Relaxed structures from a DFT study of vanadium on Mo's site beside an adatom of H in free-standing monolayer 2H-MoTe2

They can include metastable forms and reference structures, such as a clean host or a free molecule. Learned potentials proposed many of the starting structures, and made any amorphous part.

A slab (HMo35Te72V, charge +1, net moment 1 μB), relaxed in HSE06:
109
Lattice="21.0747 0 0 -10.5374 18.2512 0 0 0 20" pbc="T T F"
Te 3.499 2.026 8.211
Te 7.024 2.026 8.181
Te 10.541 2.031 8.191
Te 14.05 2.026 8.22
Te -1.757 5.083 8.2
Te 1.757 5.095 8.163
Te 5.266 5.071 8.184
Te 8.778 5.069 8.188
Te 12.292 5.067 8.194
Te 15.806 5.068 8.215
Te -3.513 8.114 8.187
Te 0.002 8.114 8.193
Te 3.518 8.113 8.19
Te 7.027 8.111 8.18
Te 10.536 8.109 8.184
Te 14.049 8.11 8.186
Te -5.263 11.147 8.179
Te -1.751 11.154 8.184
Te 1.762 11.156 8.183
Te 5.274 11.155 8.196
Te 8.776 11.15 8.196
Te 12.295 11.152 8.192
Te -7.014 14.184 8.184
Te -3.508 14.193 8.189
Te 0.01 14.197 8.19
Te 3.521 14.196 8.209
Te 7.029 14.201 8.222
Te 10.531 14.188 8.201
Te -8.783 17.227 8.25
Te -5.246 17.225 8.154
Te -1.753 17.24 8.19
Te 1.76 17.24 8.205
Te -0.012 2.04 8.258
Te 17.557 2.02 8.272
Te 5.284 17.245 8.279
Te 8.791 17.257 8.282
V -0.001 0.008 10.025
Mo 10.533 0.007 9.982
Mo 14.022 0.007 10.022
Mo 5.278 3.045 9.974
Mo 8.777 3.035 9.974
Mo 12.287 3.046 9.993
Mo -1.784 3.098 10.024
Mo 1.767 3.129 9.994
Mo 15.786 3.052 10.024
Mo -3.505 6.104 9.992
Mo 0.018 6.083 9.985
Mo 3.503 6.076 9.976
Mo 7.017 6.088 9.972
Mo 10.535 6.084 9.975
Mo 14.041 6.092 9.984
Mo -5.268 9.126 9.975
Mo -1.76 9.129 9.975
Mo 1.761 9.133 9.974
Mo 5.278 9.121 9.976
Mo 8.78 9.117 9.976
Mo 12.293 9.121 9.974
Mo -7.007 12.16 9.975
Mo -3.512 12.161 9.972
Mo 0.006 12.167 9.975
Mo 3.51 12.158 9.985
Mo 7.026 12.162 9.996
Mo 10.535 12.159 9.985
Mo 12.308 15.146 9.992
Mo -5.265 15.224 9.974
Mo -1.75 15.208 9.974
Mo 1.756 15.209 9.991
Mo 5.266 15.186 10.024
Mo 8.794 15.176 10.025
Mo -6.945 18.216 9.981
Mo -3.526 18.248 9.972
Mo 17.56 0.009 10.119
Te -8.733 17.217 11.75
Te 3.517 2.027 11.754
Te 7.024 2.025 11.764
Te 10.523 2.033 11.774
Te 14.017 2.043 11.807
Te 0.018 2.06 11.774
Te 17.554 2.168 11.831
Te -1.744 5.128 11.799
Te 1.767 5.11 11.805
Te 5.269 5.072 11.763
Te 8.775 5.07 11.758
Te 12.282 5.081 11.773
Te 15.793 5.113 11.784
Te -3.513 8.133 11.774
Te 0.004 8.126 11.761
Te 3.517 8.113 11.759
Te 7.027 8.106 11.768
Te 10.537 8.109 11.764
Te 14.046 8.121 11.768
Te -5.26 11.149 11.767
Te 1.752 11.148 11.771
Te 5.266 11.139 11.773
Te 8.784 11.134 11.773
Te 12.304 11.143 11.762
Te -1.754 11.157 11.763
Te -6.996 14.175 11.777
Te -3.508 14.191 11.756
Te -0.007 14.189 11.77
Te 3.488 14.163 11.79
Te 7.029 14.166 11.81
Te 10.564 14.151 11.8
Te -5.234 17.223 11.796
Te -1.764 17.237 11.76
Te 1.714 17.231 11.791
Te 5.146 17.172 11.821
Te 8.943 17.177 11.824
H 7.074 18.194 11.846

A slab (HMo35Te72V, charge +1, net moment 3 μB), relaxed in HSE06:
109
Lattice="21.0747 0 0 -10.5374 18.2512 0 0 0 20" pbc="T T F"
Te -1.766 5.098 8.132
Te 7.019 14.195 8.145
Te 5.236 17.227 8.122
Te 3.508 2.007 8.213
Te 7.023 2.026 8.178
Te 10.528 2.031 8.157
Te 14.033 2.025 8.164
Te 17.538 2.044 8.171
Te 1.75 5.049 8.181
Te 5.26 5.058 8.186
Te 8.774 5.069 8.161
Te 12.285 5.073 8.16
Te 15.797 5.084 8.168
Te -3.52 8.119 8.163
Te 0 8.097 8.185
Te 3.511 8.104 8.162
Te 7.021 8.105 8.159
Te 10.53 8.114 8.166
Te 14.04 8.116 8.151
Te 1.755 11.148 8.158
Te 5.27 11.148 8.167
Te -5.271 11.153 8.169
Te -1.755 11.15 8.157
Te 8.775 11.156 8.167
Te 12.29 11.158 8.176
Te -7.007 14.184 8.163
Te -3.513 14.196 8.183
Te 0.001 14.189 8.159
Te 3.519 14.197 8.175
Te 10.544 14.202 8.194
Te -8.713 17.206 8.207
Te -5.241 17.234 8.18
Te -1.746 17.234 8.158
Te 1.746 17.236 8.154
Te -0.028 1.987 8.296
Te 8.802 17.276 8.306
Mo 10.538 0.003 9.948
Mo 12.28 3.041 9.947
Mo 10.529 6.083 9.949
Mo 14.038 6.099 9.949
Mo 0 12.161 9.949
Mo 3.509 12.157 9.949
Mo 1.749 15.214 9.947
Mo 3.504 18.231 9.948
Mo 17.406 0.021 9.968
Mo 5.272 3.029 9.98
Mo 8.782 3.045 9.955
Mo 1.79 3.067 10.006
Mo 15.78 3.053 9.954
Mo 19.224 3.157 9.975
Mo -3.506 6.094 9.955
Mo -0.02 6.052 9.968
Mo 3.498 6.091 9.965
Mo 7.027 6.086 9.956
Mo -1.766 9.133 9.953
Mo 1.767 9.127 9.954
Mo 5.269 9.115 9.952
Mo 8.767 9.129 9.952
Mo 12.297 9.125 9.953
Mo 15.79 9.121 9.951
Mo -7.02 12.175 9.964
Mo -3.504 12.156 9.955
Mo 7.022 12.184 9.955
Mo 10.526 12.163 9.966
Mo -8.731 15.138 9.998
Mo 8.738 15.136 9.979
Mo -5.275 15.21 9.975
Mo -1.743 15.212 9.954
Mo 5.293 15.227 9.955
Mo -6.951 18.228 10.013
Mo -3.48 18.242 9.965
V -10.316 18.168 10.053
Te 10.536 2.03 11.741
Te 14.026 2.023 11.734
Te 5.27 5.077 11.747
Te 8.781 5.072 11.744
Te 12.285 5.072 11.735
Te 15.789 5.087 11.736
Te -3.523 8.123 11.741
Te -0.001 8.112 11.731
Te 7.021 8.109 11.746
Te 10.53 8.11 11.735
Te 14.041 8.112 11.748
Te -5.261 11.139 11.743
Te 5.264 11.148 11.736
Te 8.765 11.146 11.748
Te 12.291 11.142 11.745
Te -1.75 11.151 11.747
Te 1.755 11.152 11.743
Te -3.492 14.185 11.741
Te 0.007 14.188 11.74
Te 3.512 14.194 11.725
Te 1.746 17.235 11.74
Te 8.719 17.239 11.693
H 0.518 0.018 11.795
Te 3.535 2.028 11.79
Te 7.047 2.027 11.753
Te 17.514 2.049 11.759
Te -0.042 2.12 11.751
Te -1.782 5.122 11.801
Te 1.758 5.094 11.778
Te 3.513 8.118 11.751
Te -6.975 14.141 11.798
Te 6.996 14.178 11.781
Te 10.529 14.177 11.769
Te -5.18 17.224 11.787
Te -1.725 17.231 11.751
Te 5.213 17.223 11.791
Te -8.549 17.1 11.878

A slab (HMo35Te72V, charge +1, net moment 3 μB), relaxed in HSE06:
109
Lattice="21.0747 0 0 -10.5374 18.2512 0 0 0 20" pbc="T T F"
Te 10.532 2.031 7.549
Te -1.758 5.12 7.516
Te 8.782 5.072 7.548
Te 3.518 8.116 7.547
Te 7.026 8.108 7.546
Te 14.047 8.112 7.542
Te 12.298 11.148 7.55
Te -1.751 11.156 7.547
Te 1.757 11.153 7.547
Te -7.001 14.179 7.538
Te 0.001 14.192 7.55
Te 6.994 14.174 7.512
Te -8.697 17.22 7.541
Te -1.745 17.233 7.544
Te 5.198 17.22 7.488
Te 3.533 2.026 7.552
Te 7.036 2.029 7.556
Te 14.035 2.016 7.564
Te -0.007 2.052 7.608
Te 17.562 2.057 7.577
Te 1.765 5.074 7.558
Te 5.273 5.072 7.559
Te 12.291 5.069 7.554
Te 15.802 5.076 7.562
Te -3.515 8.12 7.554
Te 0.006 8.115 7.562
Te 10.536 8.112 7.555
Te 5.267 11.144 7.554
Te -5.265 11.151 7.554
Te 8.774 11.158 7.568
Te -3.505 14.195 7.557
Te 3.518 14.197 7.584
Te 10.55 14.19 7.553
Te -5.229 17.237 7.551
Te 1.733 17.237 7.551
Te 8.776 17.268 7.732
Mo 10.528 0.004 9.343
Mo 5.277 3.039 9.346
Mo 8.786 3.049 9.342
Mo 12.283 3.036 9.343
Mo 15.78 3.047 9.35
Mo -3.497 6.091 9.343
Mo -0.014 6.077 9.345
Mo 3.516 6.102 9.343
Mo 7.033 6.089 9.341
Mo 10.535 6.083 9.34
Mo 14.044 6.097 9.341
Mo -1.758 9.136 9.34
Mo 1.769 9.133 9.341
Mo 5.277 9.119 9.342
Mo 8.772 9.124 9.342
Mo 12.301 9.126 9.34
Mo 15.795 9.122 9.339
Mo 3.512 12.146 9.344
Mo -7.024 12.169 9.342
Mo -3.504 12.164 9.34
Mo 0.004 12.166 9.341
Mo 7.004 12.192 9.349
Mo 10.553 12.165 9.346
Mo -5.269 15.206 9.345
Mo -1.747 15.212 9.342
Mo 1.739 15.22 9.345
Mo -3.48 18.244 9.344
V 0.265 0.008 9.377
Mo 3.581 0.005 9.354
Mo 17.298 0.005 9.362
Mo 1.812 3.063 9.353
Mo -1.785 3.171 9.353
Mo 8.72 15.034 9.354
Mo -8.732 15.163 9.351
Mo 5.311 15.238 9.352
Mo 3.496 18.22 9.351
Te 8.762 17.262 10.843
Te 3.541 2.03 11.149
Te 7.039 2.029 11.13
Te 10.53 2.032 11.135
Te 14.027 2.021 11.132
Te 0 2.082 11.114
Te 17.553 2.077 11.131
Te 1.768 5.086 11.136
Te 5.275 5.076 11.127
Te 8.783 5.074 11.132
Te 12.29 5.072 11.128
Te 15.798 5.085 11.127
Te -3.516 8.124 11.127
Te 0.005 8.12 11.122
Te 3.517 8.117 11.136
Te 7.027 8.107 11.136
Te 10.537 8.111 11.125
Te 14.047 8.113 11.137
Te -5.263 11.149 11.126
Te 5.262 11.138 11.135
Te 8.776 11.15 11.123
Te 12.303 11.142 11.135
Te -1.752 11.156 11.133
Te 1.754 11.152 11.137
Te -3.502 14.192 11.127
Te -0.002 14.189 11.135
Te 3.511 14.192 11.11
Te 10.56 14.174 11.144
Te -5.219 17.233 11.143
Te -1.745 17.232 11.141
Te 1.724 17.235 11.14
Te -1.76 5.132 11.178
Te -6.993 14.171 11.153
Te 6.985 14.163 11.191
Te -8.673 17.206 11.182
Te 5.179 17.214 11.22
H 8.592 17.126 12.512

A slab (HMo35Te72V), relaxed in HSE06:
109
Lattice="21.0747 0 0 -10.5374 18.2512 0 0 0 20" pbc="T T F"
Te 3.509 2.026 8.224
Te 7.021 2.027 8.203
Te 10.537 2.028 8.192
Te 14.052 2.027 8.203
Te 17.564 2.026 8.224
Te -1.757 5.064 8.207
Te 1.755 5.063 8.207
Te 5.266 5.066 8.204
Te 8.78 5.069 8.192
Te 12.293 5.069 8.192
Te 15.808 5.067 8.203
Te -3.513 8.111 8.192
Te 0 8.104 8.202
Te 3.512 8.11 8.192
Te 7.025 8.111 8.192
Te 10.537 8.112 8.192
Te 14.049 8.111 8.191
Te -5.27 11.153 8.193
Te -1.757 11.153 8.19
Te 1.756 11.153 8.191
Te 5.269 11.153 8.193
Te 8.782 11.156 8.203
Te 12.292 11.156 8.203
Te -7.03 14.197 8.207
Te -3.519 14.198 8.202
Te 0 14.196 8.191
Te 3.518 14.199 8.202
Te 7.03 14.198 8.208
Te 10.537 14.2 8.226
Te -5.275 17.24 8.209
Te -1.757 17.237 8.192
Te 1.756 17.237 8.193
Te 5.274 17.24 8.208
Te -0.001 1.99 8.303
Te -8.813 17.255 8.302
Te 8.813 17.256 8.303
Mo 3.551 0.012 10.025
Mo 10.537 -0.001 9.979
Mo 17.523 0.012 10.025
Mo 5.272 3.043 9.999
Mo 8.784 3.043 9.981
Mo 12.29 3.043 9.981
Mo 15.801 3.043 9.998
Mo 1.786 3.07 10.024
Mo 19.287 3.071 10.024
Mo -3.512 6.093 9.988
Mo -0.001 6.081 9.995
Mo 3.511 6.093 9.989
Mo 7.027 6.086 9.981
Mo 10.537 6.083 9.979
Mo 14.047 6.086 9.981
Mo -5.269 9.125 9.979
Mo -1.76 9.128 9.98
Mo 1.759 9.128 9.98
Mo 5.268 9.125 9.979
Mo 8.78 9.122 9.982
Mo 12.294 9.122 9.981
Mo -7.017 12.163 9.989
Mo -3.511 12.163 9.98
Mo 0 12.167 9.978
Mo 3.511 12.164 9.981
Mo 7.016 12.162 9.989
Mo 10.537 12.162 9.999
Mo -5.272 15.209 9.996
Mo -1.753 15.21 9.98
Mo 1.752 15.21 9.981
Mo 5.27 15.21 9.996
Mo 8.77 15.17 10.026
Mo 12.305 15.169 10.025
Mo -3.504 18.246 9.989
Mo 3.503 18.246 9.989
V -10.537 18.248 10.087
Te 3.537 2.042 11.81
Te 7.037 2.028 11.774
Te 10.537 2.027 11.768
Te 14.036 2.028 11.774
Te 17.536 2.043 11.809
Te -0.001 2.129 11.791
Te -1.769 5.104 11.797
Te 1.767 5.104 11.797
Te 5.275 5.08 11.774
Te 8.783 5.071 11.768
Te 12.291 5.071 11.767
Te 15.799 5.08 11.773
Te -3.515 8.121 11.771
Te 0 8.121 11.769
Te 3.514 8.121 11.772
Te 7.024 8.111 11.768
Te 10.537 8.108 11.767
Te 14.05 8.111 11.768
Te -5.261 11.146 11.771
Te 5.261 11.146 11.771
Te 8.775 11.142 11.775
Te 12.299 11.142 11.774
Te -1.754 11.154 11.768
Te 1.754 11.154 11.768
Te -7 14.166 11.798
Te -3.504 14.19 11.769
Te 0 14.192 11.767
Te 3.504 14.19 11.77
Te 7 14.166 11.798
Te 10.537 14.167 11.809
Te -8.688 17.182 11.796
Te -5.232 17.23 11.796
Te -1.747 17.234 11.772
Te 1.746 17.234 11.771
Te 5.231 17.23 11.797
Te 8.686 17.183 11.798
H 10.532 18.227 11.788

A slab (HMo35Te72V), relaxed in HSE06:
109
Lattice="21.0747 0 0 -10.5374 18.2512 0 0 0 20" pbc="T T F"
Te 0 2.002 8.249
Te 3.514 2.033 8.178
Te 7.026 2.028 8.175
Te 10.541 2.029 8.184
Te 14.056 2.023 8.211
Te -1.75 5.07 8.191
Te 1.758 5.069 8.181
Te 5.268 5.074 8.178
Te 8.781 5.072 8.176
Te 12.296 5.067 8.189
Te 15.811 5.065 8.206
Te -3.509 8.108 8.187
Te 0.005 8.11 8.184
Te 3.516 8.114 8.178
Te 7.025 8.114 8.179
Te 10.536 8.113 8.181
Te 14.051 8.111 8.18
Te -5.266 11.152 8.178
Te -1.752 11.152 8.176
Te 1.76 11.152 8.18
Te 5.274 11.156 8.193
Te 8.776 11.158 8.194
Te 12.294 11.155 8.185
Te -7.027 14.196 8.177
Te -3.512 14.195 8.178
Te 0.006 14.194 8.184
Te 3.519 14.192 8.202
Te 7.027 14.203 8.212
Te 10.532 14.194 8.201
Te -5.268 17.236 8.168
Te -1.755 17.236 8.172
Te 1.758 17.237 8.196
Te -8.804 17.25 8.231
Te 17.566 2.015 8.271
Te 5.278 17.236 8.263
Te 8.801 17.261 8.305
V 0.036 0.007 10.01
Mo 3.55 0.012 9.969
Mo 14.022 0 10.01
Mo 5.273 3.045 9.963
Mo 8.781 3.044 9.963
Mo 12.292 3.041 9.983
Mo -1.756 3.086 10.013
Mo 1.787 3.063 9.982
Mo 15.789 3.054 10.014
Mo -3.501 6.09 9.984
Mo 0.006 6.086 9.976
Mo 3.512 6.092 9.967
Mo 7.027 6.086 9.964
Mo 10.535 6.084 9.967
Mo 14.047 6.092 9.976
Mo -5.268 9.126 9.968
Mo -1.753 9.13 9.968
Mo 1.762 9.127 9.968
Mo 5.269 9.123 9.971
Mo 8.779 9.123 9.971
Mo 12.297 9.123 9.968
Mo -7.015 12.168 9.967
Mo -3.508 12.164 9.963
Mo 0.002 12.163 9.967
Mo 3.508 12.157 9.978
Mo 7.02 12.168 9.991
Mo 10.54 12.158 9.979
Mo -5.27 15.212 9.963
Mo -1.753 15.211 9.963
Mo 1.754 15.205 9.981
Mo 5.262 15.184 10.016
Mo 8.783 15.165 10.018
Mo 12.305 15.177 9.982
Mo -3.508 18.244 9.959
Mo -0.01 18.249 9.97
Mo 6.998 18.248 10.109
Te 7.025 2.025 11.746
Te 5.271 5.071 11.75
Te -3.512 14.195 11.746
Te -8.754 17.244 11.743
Te 0.032 2.02 11.758
Te 3.532 2.032 11.762
Te 10.523 2.029 11.757
Te 14.023 2.038 11.794
Te 17.568 2.16 11.809
Te -1.736 5.112 11.79
Te 1.768 5.08 11.767
Te 8.777 5.069 11.752
Te 12.285 5.078 11.76
Te 15.797 5.107 11.776
Te -3.509 8.126 11.76
Te 0.006 8.12 11.755
Te 3.515 8.111 11.758
Te 7.025 8.107 11.757
Te 10.538 8.111 11.754
Te 14.049 8.121 11.76
Te 1.749 11.144 11.761
Te 5.264 11.14 11.766
Te 8.784 11.141 11.765
Te 12.305 11.147 11.756
Te -5.262 11.155 11.754
Te -1.756 11.155 11.755
Te -7.009 14.19 11.765
Te -0.011 14.188 11.757
Te 3.484 14.16 11.781
Te 7.025 14.17 11.807
Te 10.567 14.161 11.785
Te -5.257 17.235 11.758
Te -1.767 17.234 11.754
Te 1.71 17.229 11.777
Te 5.135 17.162 11.816
Te 8.949 17.193 11.777
H 7.044 18.174 11.832

A slab (HMo35Te72V, net moment 2 μB), relaxed in HSE06:
109
Lattice="21.0747 0 0 -10.5374 18.2512 0 0 0 20" pbc="T T F"
Te -1.761 5.105 8.118
Te 5.233 17.224 8.117
Te 3.511 2.012 8.192
Te 7.022 2.027 8.168
Te 10.527 2.031 8.153
Te 14.038 2.024 8.159
Te 17.553 2.036 8.181
Te 1.751 5.055 8.174
Te 5.258 5.06 8.183
Te 8.774 5.073 8.157
Te 12.287 5.074 8.154
Te 15.803 5.082 8.16
Te -3.515 8.12 8.153
Te 0.003 8.104 8.173
Te 3.513 8.111 8.156
Te 7.023 8.114 8.159
Te 10.531 8.117 8.159
Te 14.042 8.119 8.153
Te -5.264 11.152 8.157
Te -1.754 11.155 8.153
Te 1.758 11.152 8.154
Te 5.27 11.153 8.157
Te 8.785 11.169 8.184
Te 12.293 11.157 8.169
Te -7.022 14.186 8.189
Te -3.516 14.197 8.169
Te -0.001 14.192 8.153
Te 3.521 14.197 8.175
Te 7.034 14.207 8.174
Te 10.551 14.209 8.202
Te -8.744 17.213 8.199
Te -5.264 17.241 8.193
Te -1.755 17.234 8.156
Te 1.745 17.235 8.153
Te -0.021 1.985 8.305
Te 8.802 17.277 8.307
Mo 10.534 0.002 9.942
Mo 8.779 3.047 9.947
Mo 12.282 3.041 9.94
Mo 15.782 3.055 9.948
Mo -3.5 6.098 9.945
Mo 7.026 6.089 9.95
Mo 10.533 6.086 9.943
Mo 14.044 6.095 9.94
Mo -1.762 9.134 9.943
Mo 1.767 9.13 9.946
Mo 5.266 9.126 9.948
Mo 12.29 9.125 9.948
Mo 15.804 9.125 9.942
Mo -3.505 12.162 9.948
Mo 0.002 12.166 9.942
Mo 3.513 12.156 9.946
Mo -1.749 15.207 9.947
Mo 1.745 15.211 9.943
Mo 3.504 18.234 9.945
Mo 3.543 0.002 10.007
Mo 7.054 0.002 9.959
Mo 17.398 0 9.968
Mo 5.273 3.023 9.97
Mo 1.817 3.07 9.991
Mo -1.831 3.178 9.968
Mo -0.023 6.063 9.957
Mo 3.496 6.101 9.957
Mo 8.776 9.124 9.95
Mo -7.011 12.142 9.96
Mo 7.002 12.174 9.958
Mo 10.556 12.173 9.973
Mo 8.776 15.144 9.996
Mo -8.752 15.18 10.009
Mo -5.26 15.2 9.97
Mo 5.276 15.239 9.958
V -10.349 18.133 10.055
Te 7.044 2.031 11.749
Te 10.534 2.03 11.731
Te 14.03 2.026 11.727
Te 17.53 2.05 11.74
Te -0.035 2.087 11.707
Te 5.266 5.078 11.733
Te 8.781 5.075 11.734
Te 12.289 5.072 11.726
Te 15.798 5.087 11.726
Te -3.516 8.123 11.732
Te 0 8.117 11.723
Te 3.512 8.122 11.743
Te 7.021 8.113 11.738
Te 10.533 8.109 11.734
Te 14.047 8.112 11.732
Te -5.251 11.136 11.741
Te 5.259 11.147 11.743
Te -1.749 11.153 11.735
Te 1.754 11.154 11.735
Te 8.773 11.152 11.735
Te -3.493 14.184 11.742
Te 0.003 14.189 11.734
Te 3.507 14.193 11.723
Te -1.735 17.231 11.741
Te 1.742 17.235 11.731
Te 8.686 17.228 11.719
Te 3.534 2.04 11.788
Te -1.775 5.13 11.795
Te 1.754 5.093 11.762
Te 12.302 11.135 11.75
Te -6.982 14.137 11.77
Te 6.999 14.181 11.768
Te 10.542 14.175 11.786
Te -5.202 17.231 11.764
Te 5.202 17.224 11.797
H -10.24 17.927 11.803
Te -8.566 17.118 11.883

A slab (HMo35Te72V, net moment 2 μB), relaxed in HSE06:
109
Lattice="21.0747 0 0 -10.5374 18.2512 0 0 0 20" pbc="T T F"
Te -1.755 5.124 7.523
Te 6.999 14.178 7.539
Te -8.717 17.226 7.53
Te 5.194 17.214 7.49
Te 3.537 2.025 7.559
Te 7.037 2.03 7.563
Te 10.535 2.03 7.559
Te 14.041 2.014 7.577
Te 17.576 2.047 7.6
Te 0.003 2.057 7.613
Te 1.766 5.079 7.566
Te 5.273 5.073 7.565
Te 8.785 5.075 7.561
Te 12.296 5.069 7.567
Te 15.807 5.072 7.568
Te -3.513 8.12 7.565
Te 0.006 8.118 7.565
Te 3.516 8.119 7.556
Te 7.028 8.113 7.558
Te 10.537 8.114 7.559
Te 14.05 8.114 7.56
Te 5.259 11.143 7.551
Te 12.301 11.148 7.559
Te -5.262 11.153 7.556
Te -1.754 11.157 7.56
Te 1.753 11.153 7.556
Te 8.778 11.166 7.59
Te -7.018 14.188 7.578
Te -3.507 14.194 7.562
Te -0.001 14.192 7.556
Te 3.514 14.192 7.594
Te 10.556 14.188 7.555
Te -5.24 17.239 7.561
Te -1.75 17.232 7.56
Te 1.734 17.235 7.564
Te 8.782 17.267 7.727
Mo 8.789 3.048 9.35
Mo 3.518 6.105 9.349
Mo 7.029 6.089 9.348
Mo 10.539 6.089 9.349
Mo -5.27 9.131 9.349
Mo -1.753 9.133 9.348
Mo 1.762 9.132 9.348
Mo 5.271 9.128 9.349
Mo 8.781 9.117 9.35
Mo 12.293 9.124 9.349
Mo -3.51 12.166 9.349
Mo 0.003 12.17 9.349
Mo 3.563 0.006 9.358
Mo 7.048 -0.001 9.351
Mo 10.528 0.005 9.352
Mo 5.282 3.04 9.351
Mo 12.285 3.035 9.353
Mo 1.822 3.066 9.357
Mo 15.784 3.051 9.359
Mo -1.755 3.178 9.358
Mo -3.497 6.089 9.352
Mo -0.015 6.087 9.351
Mo 14.054 6.092 9.35
Mo -7.014 12.146 9.351
Mo 3.512 12.138 9.352
Mo 6.976 12.176 9.356
Mo 10.57 12.177 9.356
Mo 8.752 15.039 9.364
Mo -8.777 15.206 9.36
Mo -5.252 15.213 9.352
Mo -1.749 15.203 9.35
Mo 1.734 15.213 9.353
Mo 5.291 15.244 9.359
V -10.28 18.244 9.372
Mo 3.499 18.217 9.36
Mo 6.758 18.232 9.368
Te 8.778 17.261 10.839
Te 7.039 2.031 11.138
Te 10.532 2.031 11.144
Te 14.034 2.019 11.138
Te 0.01 2.08 11.112
Te 17.57 2.066 11.123
Te 1.769 5.089 11.138
Te 5.274 5.076 11.133
Te 8.784 5.076 11.136
Te 12.294 5.072 11.134
Te 15.804 5.081 11.139
Te -3.513 8.123 11.134
Te 0.006 8.121 11.133
Te 3.516 8.119 11.14
Te 7.027 8.112 11.138
Te 10.538 8.113 11.139
Te 14.05 8.116 11.138
Te 12.306 11.142 11.145
Te -5.259 11.151 11.143
Te -1.754 11.157 11.137
Te 1.75 11.151 11.142
Te 8.777 11.158 11.118
Te -7.01 14.183 11.131
Te -3.505 14.192 11.139
Te -0.004 14.189 11.145
Te 3.508 14.186 11.116
Te -5.232 17.238 11.146
Te -1.751 17.231 11.142
Te 1.725 17.233 11.146
Te 3.544 2.029 11.152
Te -1.755 5.133 11.184
Te 5.254 11.136 11.152
Te 6.988 14.163 11.178
Te 10.567 14.176 11.163
Te -8.697 17.22 11.199
Te 5.179 17.207 11.235
H 8.607 17.143 12.51

A slab (HMo35Te72V, charge +2), relaxed in HSE06:
109
Lattice="21.0747 0 0 -10.5374 18.2512 0 0 0 20" pbc="T T F"
Te 1.756 5.088 8.14
Te -5.248 17.228 8.132
Te 3.513 2.033 8.199
Te 7.031 2.029 8.176
Te 10.547 2.034 8.184
Te 14.047 2.029 8.214
Te -1.755 5.073 8.196
Te 5.269 5.074 8.184
Te 8.783 5.071 8.189
Te 12.296 5.071 8.189
Te 15.809 5.068 8.217
Te -3.514 8.112 8.181
Te 0.002 8.103 8.199
Te 3.52 8.106 8.194
Te 7.032 8.116 8.173
Te 10.54 8.11 8.178
Te 14.049 8.111 8.183
Te -5.263 11.146 8.172
Te 8.778 11.148 8.191
Te -1.752 11.153 8.184
Te 1.763 11.156 8.178
Te 5.277 11.156 8.194
Te 12.295 11.155 8.194
Te -7.025 14.193 8.189
Te -3.514 14.196 8.19
Te 0.011 14.196 8.185
Te 3.521 14.196 8.204
Te 7.044 14.209 8.236
Te 10.526 14.187 8.188
Te -1.758 17.245 8.196
Te 1.762 17.241 8.203
Te 8.788 17.256 8.242
Te -0.006 2.005 8.298
Te 17.551 2.016 8.267
Te -8.8 17.247 8.275
Te 5.289 17.25 8.284
Mo 6.983 0.003 9.971
Mo 10.537 0.015 9.981
Mo 14.023 0.015 10.021
Mo 5.284 3.043 9.973
Mo 8.783 3.029 9.973
Mo 12.287 3.05 9.992
Mo 15.783 3.044 10.023
Mo 1.803 3.149 9.994
Mo 19.28 3.09 10.025
Mo -3.495 6.105 9.991
Mo 0.03 6.051 9.984
Mo 3.488 6.052 9.975
Mo 7.016 6.097 9.971
Mo 10.541 6.088 9.974
Mo 14.042 6.093 9.983
Mo -5.267 9.127 9.974
Mo -1.766 9.124 9.974
Mo 1.763 9.136 9.973
Mo 5.287 9.12 9.975
Mo 8.786 9.116 9.975
Mo 12.291 9.121 9.972
Mo -7 12.162 9.973
Mo -3.52 12.16 9.97
Mo 0.009 12.167 9.973
Mo 3.51 12.159 9.983
Mo 7.034 12.157 9.995
Mo 10.528 12.169 9.984
Mo -5.274 15.25 9.973
Mo -1.748 15.204 9.972
Mo 1.755 15.208 9.99
Mo 5.262 15.189 10.022
Mo 8.829 15.217 10.025
Mo 12.277 15.151 9.991
Mo -6.911 18.235 9.98
V 10.461 18.184 10.025
Mo 17.594 0.004 10.118
Te 0.024 2.022 11.734
Te -8.749 17.235 11.722
Te 3.531 2.033 11.765
Te 7.031 2.028 11.767
Te 10.529 2.035 11.778
Te 14.014 2.046 11.811
Te 17.548 2.166 11.835
Te -1.742 5.119 11.803
Te 1.767 5.103 11.827
Te 5.273 5.075 11.761
Te 8.78 5.072 11.754
Te 12.285 5.084 11.775
Te 15.795 5.113 11.78
Te -3.514 8.132 11.777
Te 0.005 8.116 11.753
Te 3.519 8.107 11.752
Te 7.032 8.111 11.773
Te 10.541 8.109 11.768
Te 14.047 8.123 11.768
Te -5.26 11.148 11.772
Te 1.753 11.148 11.773
Te 5.268 11.14 11.773
Te 8.786 11.131 11.776
Te 12.305 11.146 11.757
Te -1.755 11.156 11.759
Te -7.007 14.184 11.769
Te -3.514 14.193 11.752
Te -0.006 14.188 11.772
Te 3.488 14.163 11.792
Te 7.042 14.174 11.794
Te 10.56 14.15 11.811
Te -5.236 17.226 11.815
Te -1.769 17.241 11.751
Te 1.715 17.231 11.79
Te 5.151 17.175 11.817
H 7.067 18.202 11.848
Te 8.939 17.176 11.868
